Relaxed structures: Fm-3m Pd(111) on P6/mmm SrPd5(10-10)

15 cells of Pd(111) on 4 of SrPd5(10-10), with [1-32] along [1-213]; the film is strained by +0.9% and −4.9% in the plane and +2.2% along its normal. The learned potential PET-MAD placed the film on the substrate, for up to three pairs of terminations. DFT then relaxed up to 6 Å on each side of the interface, with the rest of the substrate held and the rest of the film rigid, and the same atoms of each slab alone.

The interface (Pd150Sr12), relaxed in r2SCAN+rVV10:
162
Lattice="4.3904 5.3874 0 -8.7808 10.7747 0 0 0 40.32" pbc="T T F"
Pd -2.196 5.386 7.383
Pd 2.195 5.386 7.383
Pd -6.586 10.773 7.383
Pd -2.196 10.773 7.383
Sr 0.002 2.695 7.528
Sr -4.389 8.082 7.528
Sr 0.002 8.082 7.528
Sr -4.389 13.469 7.528
Pd 0.001 -0.001 8.935
Pd -4.39 5.387 8.935
Pd 0.001 5.387 8.935
Pd -4.39 10.774 8.935
Pd -2.193 4.037 9.709
Pd 2.197 4.037 9.709
Pd -2.195 6.734 9.711
Pd 2.196 6.734 9.711
Pd -6.583 9.425 9.709
Pd -2.193 9.425 9.709
Pd -6.585 12.121 9.711
Pd -2.195 12.121 9.711
Pd 0.001 2.694 10.524
Pd -4.39 8.081 10.524
Pd 0.001 8.081 10.524
Pd -4.39 13.469 10.524
Sr 0.002 0.002 12.048
Pd 2.194 2.692 12.041
Sr -4.388 5.389 12.048
Sr 0.002 5.389 12.048
Pd -2.196 8.079 12.041
Pd 2.194 8.079 12.041
Sr -4.388 10.776 12.048
Pd -2.196 13.466 12.041
Pd 0 2.694 13.584
Pd -4.39 8.081 13.584
Pd 0 8.081 13.584
Pd -4.39 13.468 13.584
Pd -2.195 4.04 14.361
Pd 2.195 4.04 14.361
Pd -2.195 6.734 14.361
Pd 2.195 6.734 14.361
Pd -6.586 9.428 14.361
Pd -2.195 9.428 14.361
Pd -6.586 12.122 14.361
Pd -2.195 12.122 14.361
Pd 0.001 5.389 15.103
Pd -4.387 10.775 15.125
Pd -0.004 0.01 15.186
Pd 0 10.763 15.191
Sr -0.014 2.73 16.595
Sr 0.01 8.046 16.601
Sr -4.387 8.097 16.556
Sr -4.384 13.45 16.56
Pd -2.148 5.384 16.712
Pd 2.149 5.407 16.722
Pd -2.223 10.725 16.736
Pd -6.556 10.809 16.71
Pd -0.004 0.022 18.315
Pd 0.001 10.75 18.317
Pd -4.38 10.77 18.437
Pd 0.006 5.401 18.572
Pd 2.214 4.019 18.993
Pd -2.22 6.765 18.988
Pd -6.592 9.431 18.978
Pd -2.189 12.114 19.028
Pd -2.184 4.066 19.057
Pd 2.211 6.707 19.118
Pd -6.568 12.092 19.105
Pd -2.203 9.468 19.21
Pd -4.422 8.078 19.348
Pd 0.024 2.683 19.427
Pd 0.005 8.093 19.43
Pd -4.367 13.492 19.36
Pd -4.669 5.954 21.16
Pd -8.217 10.289 21.163
Pd -5.536 10.628 21.292
Pd -6.446 8.118 21.414
Pd -0.329 4.213 21.504
Pd 2.345 4.525 21.545
Pd -2.045 6.333 21.542
Pd 0.614 6.64 21.527
Pd -2.934 11.01 21.459
Pd -1.163 1.638 21.591
Pd 1.477 2.006 21.587
Pd -2.953 3.809 21.564
Pd -1.18 8.86 21.642
Pd -3.758 8.497 21.73
Pd -4.71 13.125 21.794
Pd -6.835 9.62 23.673
Pd 0.21 0.97 23.802
Pd -1.548 3.153 23.841
Pd 1.078 3.5 23.833
Pd -3.337 5.323 23.779
Pd -0.681 5.66 23.818
Pd 1.956 6.02 23.838
Pd -5.07 7.45 23.79
Pd -4.211 10.014 23.831
Pd -1.559 10.351 23.809
Pd -2.417 7.819 23.905
Pd 0.217 8.167 23.852
Pd -5.944 12.105 23.876
Pd -3.271 12.489 23.87
Pd -5.069 14.67 23.869
Pd -0.164 2.482 26.112
Pd -1.931 4.646 26.104
Pd 0.706 5 26.111
Pd 3.343 5.367 26.12
Pd -3.685 6.795 26.117
Pd -1.041 7.153 26.131
Pd 1.593 7.516 26.125
Pd -5.448 8.955 26.08
Pd -2.809 9.319 26.127
Pd -0.169 9.672 26.103
Pd -7.19 11.095 26.09
Pd -4.552 11.469 26.138
Pd -1.914 11.824 26.111
Pd -6.314 13.622 26.135
Pd -3.675 13.988 26.109
Pd 1.22 1.824 28.4
Pd -0.536 3.979 28.4
Pd 2.099 4.338 28.4
Pd -2.292 6.134 28.4
Pd 0.342 6.493 28.4
Pd 2.977 6.852 28.4
Pd -4.048 8.288 28.4
Pd -1.414 8.648 28.4
Pd 1.22 9.007 28.4
Pd -5.804 10.443 28.4
Pd -3.17 10.803 28.4
Pd -0.536 11.162 28.4
Pd -4.926 12.957 28.4
Pd -2.292 13.317 28.4
Pd -4.048 15.472 28.4
Pd -0.035 0.792 30.67
Pd -1.792 2.947 30.67
Pd 0.842 3.306 30.67
Pd -3.548 5.102 30.67
Pd -0.914 5.461 30.67
Pd 1.721 5.82 30.67
Pd -5.304 7.257 30.67
Pd -2.67 7.616 30.67
Pd -0.035 7.975 30.67
Pd -7.06 9.412 30.67
Pd -4.426 9.771 30.67
Pd -1.792 10.13 30.67
Pd -6.182 11.926 30.67
Pd -3.548 12.285 30.67
Pd -5.304 14.44 30.67
Pd -0.415 2.268 32.971
Pd -2.171 4.423 32.971
Pd 0.463 4.782 32.971
Pd 3.097 5.141 32.971
Pd -3.927 6.578 32.971
Pd -1.293 6.937 32.971
Pd 1.341 7.296 32.971
Pd -5.684 8.733 32.971
Pd -3.049 9.092 32.971
Pd -0.415 9.451 32.971
Pd -7.44 10.888 32.971
Pd -4.806 11.247 32.971
Pd -2.171 11.606 32.971
Pd -6.562 13.402 32.971
Pd -3.927 13.761 32.971

The strained slab of Fm-3m Pd(111) alone (Pd90), relaxed in r2SCAN+rVV10:
90
Lattice="4.3904 5.3874 0 -8.7808 10.7747 0 0 0 25.6" pbc="T T F"
Pd -1.145 1.697 7.074
Pd 1.489 2.056 7.074
Pd -2.901 3.852 7.073
Pd -0.268 4.212 7.073
Pd 2.367 4.571 7.073
Pd -4.658 6.008 7.073
Pd -2.024 6.367 7.074
Pd 0.611 6.725 7.073
Pd -6.414 8.163 7.074
Pd -3.779 8.522 7.074
Pd -1.145 8.881 7.073
Pd -8.17 10.317 7.073
Pd -5.536 10.677 7.074
Pd -2.902 11.036 7.074
Pd -4.658 13.191 7.075
Pd 0.223 1.019 9.372
Pd -1.534 3.173 9.371
Pd 1.101 3.533 9.372
Pd -3.29 5.329 9.371
Pd -0.656 5.688 9.371
Pd 1.979 6.047 9.371
Pd -5.045 7.483 9.372
Pd -2.411 7.843 9.372
Pd 0.223 8.202 9.371
Pd -6.802 9.639 9.371
Pd -4.168 9.998 9.373
Pd -1.534 10.356 9.371
Pd -5.923 12.153 9.373
Pd -3.289 12.512 9.373
Pd -5.046 14.667 9.371
Pd -0.159 2.499 11.654
Pd -1.915 4.654 11.653
Pd 0.719 5.014 11.654
Pd 3.354 5.373 11.653
Pd -3.671 6.809 11.654
Pd -1.036 7.168 11.654
Pd 1.598 7.527 11.653
Pd -5.427 8.964 11.654
Pd -2.792 9.323 11.654
Pd -0.158 9.682 11.653
Pd -7.183 11.119 11.654
Pd -4.548 11.478 11.654
Pd -1.914 11.837 11.654
Pd -6.306 13.634 11.654
Pd -3.672 13.992 11.654
Pd 1.222 1.83 13.936
Pd -0.534 3.985 13.936
Pd 2.101 4.344 13.936
Pd -2.29 6.14 13.936
Pd 0.344 6.499 13.936
Pd 2.979 6.859 13.936
Pd -4.046 8.295 13.936
Pd -1.412 8.654 13.936
Pd 1.222 9.014 13.936
Pd -5.802 10.45 13.936
Pd -3.168 10.809 13.936
Pd -0.534 11.168 13.936
Pd -4.924 12.964 13.936
Pd -2.29 13.323 13.936
Pd -4.046 15.478 13.936
Pd -0.034 0.799 16.206
Pd -1.79 2.954 16.206
Pd 0.845 3.313 16.206
Pd -3.546 5.109 16.206
Pd -0.912 5.468 16.206
Pd 1.723 5.827 16.206
Pd -5.302 7.264 16.206
Pd -2.668 7.623 16.206
Pd -0.034 7.982 16.206
Pd -7.058 9.419 16.206
Pd -4.424 9.778 16.206
Pd -1.79 10.137 16.206
Pd -6.18 11.933 16.206
Pd -3.546 12.292 16.206
Pd -5.302 14.447 16.206
Pd -0.413 2.275 18.507
Pd -2.169 4.43 18.507
Pd 0.465 4.789 18.507
Pd 3.099 5.148 18.507
Pd -3.925 6.585 18.507
Pd -1.291 6.944 18.507
Pd 1.343 7.303 18.507
Pd -5.682 8.74 18.507
Pd -3.047 9.099 18.507
Pd -0.413 9.458 18.507
Pd -7.438 10.895 18.507
Pd -4.804 11.254 18.507
Pd -2.169 11.613 18.507
Pd -6.56 13.409 18.507
Pd -3.925 13.768 18.507

The interface (Pd150Sr12), relaxed in r2SCAN+rVV10:
162
Lattice="4.3904 5.3874 0 -8.7808 10.7747 0 0 0 40.32" pbc="T T F"
Pd 0.001 5.384 7.163
Pd -4.39 10.771 7.163
Pd 0.001 10.771 7.163
Pd -4.39 16.159 7.163
Pd -2.192 4.053 7.756
Pd 2.198 4.053 7.756
Pd -2.193 6.715 7.76
Pd 2.197 6.715 7.76
Pd -6.583 9.441 7.756
Pd -2.192 9.441 7.756
Pd -6.584 12.103 7.76
Pd -2.193 12.102 7.76
Pd 0.002 2.691 8.391
Pd -4.388 8.079 8.391
Pd 0.002 8.079 8.391
Pd -4.388 13.466 8.391
Pd -2.195 2.693 10.071
Pd 2.195 2.693 10.071
Sr -0.006 5.388 10.082
Sr 4.385 5.388 10.082
Pd -6.585 8.08 10.071
Pd -2.195 8.08 10.071
Sr -4.396 10.775 10.082
Sr -0.006 10.775 10.082
Pd 0.001 2.692 11.621
Pd -4.39 8.08 11.621
Pd 0.001 8.08 11.621
Pd -4.39 13.467 11.621
Pd -2.195 4.04 12.389
Pd 2.195 4.04 12.389
Pd -2.195 6.734 12.389
Pd 2.195 6.734 12.389
Pd -6.586 9.428 12.389
Pd -2.195 9.428 12.389
Pd -6.586 12.122 12.389
Pd -2.195 12.122 12.389
Pd 0 0 13.166
Pd -4.39 5.387 13.166
Pd 0 5.387 13.166
Pd -4.39 10.775 13.166
Sr -0.004 2.687 14.725
Pd -2.197 5.388 14.713
Pd 2.192 5.365 14.697
Sr -4.392 8.086 14.726
Sr -0.004 8.081 14.687
Pd -6.587 10.774 14.709
Pd -2.193 10.795 14.697
Sr -4.394 13.468 14.693
Pd -0.01 5.398 16.196
Pd -4.389 10.806 16.2
Pd 0.006 10.761 16.197
Pd -4.394 16.129 16.203
Pd 2.194 6.72 16.994
Pd -2.199 9.44 16.998
Pd -2.187 4.03 17.072
Pd 2.166 4.03 17.054
Pd -2.209 6.743 17.073
Pd -6.572 9.429 17.059
Pd -6.6 12.12 17.055
Pd -2.171 12.132 17.053
Pd -0.003 8.079 17.734
Pd -0.021 2.657 17.836
Pd -4.374 8.115 17.841
Pd -4.392 13.471 17.757
Sr -0.06 5.338 19.208
Sr -4.342 5.431 19.206
Sr -8.759 10.748 19.221
Sr -4.411 10.805 19.219
Pd 2.089 7.851 19.399
Pd -2.093 8.308 19.407
Pd -2.228 13.44 19.445
Pd -6.561 13.485 19.438
Pd -0.003 8.067 21.342
Pd 1.781 5.981 21.622
Pd -1.798 10.16 21.634
Pd 0.88 3.449 21.667
Pd -5.282 7.304 21.671
Pd -7.038 9.519 21.671
Pd -6.15 12.016 21.669
Pd -3.507 12.386 21.676
Pd -5.292 14.536 21.68
Pd -1.728 3.108 21.808
Pd -2.669 7.658 21.818
Pd 0.001 0.947 21.868
Pd -3.516 5.152 21.893
Pd -0.894 5.607 21.9
Pd -4.408 9.809 21.864
Pd 0.525 4.874 24.038
Pd 3.123 5.242 24.027
Pd 1.339 7.403 23.971
Pd -0.401 9.523 24.015
Pd -7.394 10.969 24.041
Pd -4.783 11.364 24.03
Pd -2.149 11.682 23.985
Pd -6.538 13.493 24.018
Pd -3.91 13.866 24.002
Pd -0.394 2.392 24.097
Pd -2.133 4.526 24.141
Pd -3.925 6.682 24.085
Pd -1.274 7.059 24.095
Pd -5.674 8.814 24.056
Pd -3.025 9.191 24.09
Pd 0.999 1.694 26.339
Pd 1.881 4.208 26.327
Pd 0.122 6.363 26.327
Pd 2.744 6.726 26.328
Pd 0.989 8.873 26.336
Pd -6.028 10.321 26.336
Pd -3.402 10.691 26.334
Pd -0.772 11.036 26.326
Pd -5.153 12.837 26.323
Pd -2.524 13.191 26.317
Pd -4.271 15.346 26.327
Pd -0.751 3.856 26.367
Pd -2.525 6.016 26.372
Pd -4.281 8.17 26.356
Pd -1.642 8.53 26.352
Pd -0.255 0.674 28.624
Pd -2.011 2.829 28.624
Pd 0.623 3.188 28.624
Pd -3.767 4.984 28.624
Pd -1.133 5.343 28.624
Pd 1.501 5.702 28.624
Pd -5.524 7.139 28.624
Pd -2.889 7.498 28.624
Pd -0.255 7.857 28.624
Pd -7.28 9.294 28.624
Pd -4.646 9.653 28.624
Pd -2.011 10.012 28.624
Pd -6.402 11.808 28.624
Pd -3.767 12.167 28.624
Pd -5.524 14.322 28.624
Pd -0.633 2.157 30.894
Pd 2.001 2.516 30.894
Pd -2.389 4.312 30.894
Pd 0.245 4.671 30.894
Pd 2.879 5.03 30.894
Pd -4.145 6.466 30.894
Pd -1.511 6.826 30.894
Pd 1.123 7.185 30.894
Pd -5.901 8.621 30.894
Pd -3.267 8.981 30.894
Pd -0.633 9.34 30.894
Pd -7.658 10.776 30.894
Pd -5.023 11.136 30.894
Pd -2.389 11.495 30.894
Pd -4.145 13.65 30.894
Pd 0.744 1.477 33.194
Pd -1.013 3.632 33.194
Pd 1.622 3.991 33.194
Pd -2.769 5.787 33.194
Pd -0.134 6.146 33.194
Pd 2.5 6.506 33.194
Pd -4.525 7.942 33.194
Pd -1.891 8.301 33.194
Pd 0.744 8.661 33.194
Pd -6.281 10.097 33.194
Pd -3.647 10.456 33.194
Pd -1.012 10.816 33.194
Pd -5.403 12.611 33.194
Pd -2.769 12.97 33.194
Pd -4.525 15.125 33.194
